Relaxed point defects in NiSi (P6/mmm)

Each is one defect in a periodic cell, named by the atoms that it adds and removes. Nearby atoms may have rearranged, and its site needn't be the most stable one. Unless it was free, the lattice is the bulk crystal's, which may come from another functional.

One interstitial He atom (HeNi24Si24), relaxed in r2SCAN with the lattice free:
49
Lattice="-4.8117 0 7.4948 -0.0001 0.0001 14.9895 9.6233 8.3369 -7.4948" pbc="T T T"
Si 7.231 6.925 -3.714
Ni 6.027 6.234 -1.858
Ni 7.232 8.317 -1.862
Si 4.81 5.551 0.032
Si 7.231 6.947 0.032
Ni 1.218 2.062 1.922
Ni 3.621 6.233 1.922
Ni 6.027 6.235 1.921
Ni 7.232 8.317 1.925
Si 2.42 4.148 2.527
Si 4.826 8.316 2.551
Si 0.014 2.761 3.779
Si 4.825 5.534 3.779
Si 7.231 6.925 3.778
Si 2.419 4.148 4.963
Si 4.825 8.316 5.007
Ni -1.19 2.062 5.637
Ni 1.216 2.062 5.637
Ni 0.012 4.148 5.641
Ni 3.624 6.234 5.637
Ni 6.029 6.233 5.636
Ni 7.23 8.315 5.633
Si -2.392 1.366 7.526
Si -0.001 2.744 7.527
He 2.42 4.148 7.526
Si 4.84 5.551 7.526
Si 7.231 6.93 7.526
Ni -1.19 2.062 9.416
Ni 1.216 2.061 9.416
Ni 0.013 4.148 9.413
Ni 3.623 6.233 9.416
Ni 6.029 6.234 9.416
Ni 7.231 8.315 9.42
Si 4.825 8.316 10.046
Si 2.42 4.148 10.09
Si -2.392 1.37 11.275
Si 0.014 2.761 11.274
Si 4.825 5.534 11.274
Si 2.419 4.148 12.527
Si 4.825 8.316 12.502
Ni -1.188 2.061 13.132
Ni 1.218 2.062 13.131
Ni 0.015 4.147 13.135
Ni 3.622 6.234 13.131
Si -2.392 1.348 15.021
Si 0.029 2.744 15.021
Ni -1.188 2.061 16.911
Ni 0.016 4.148 16.907
Si -2.392 1.371 18.767
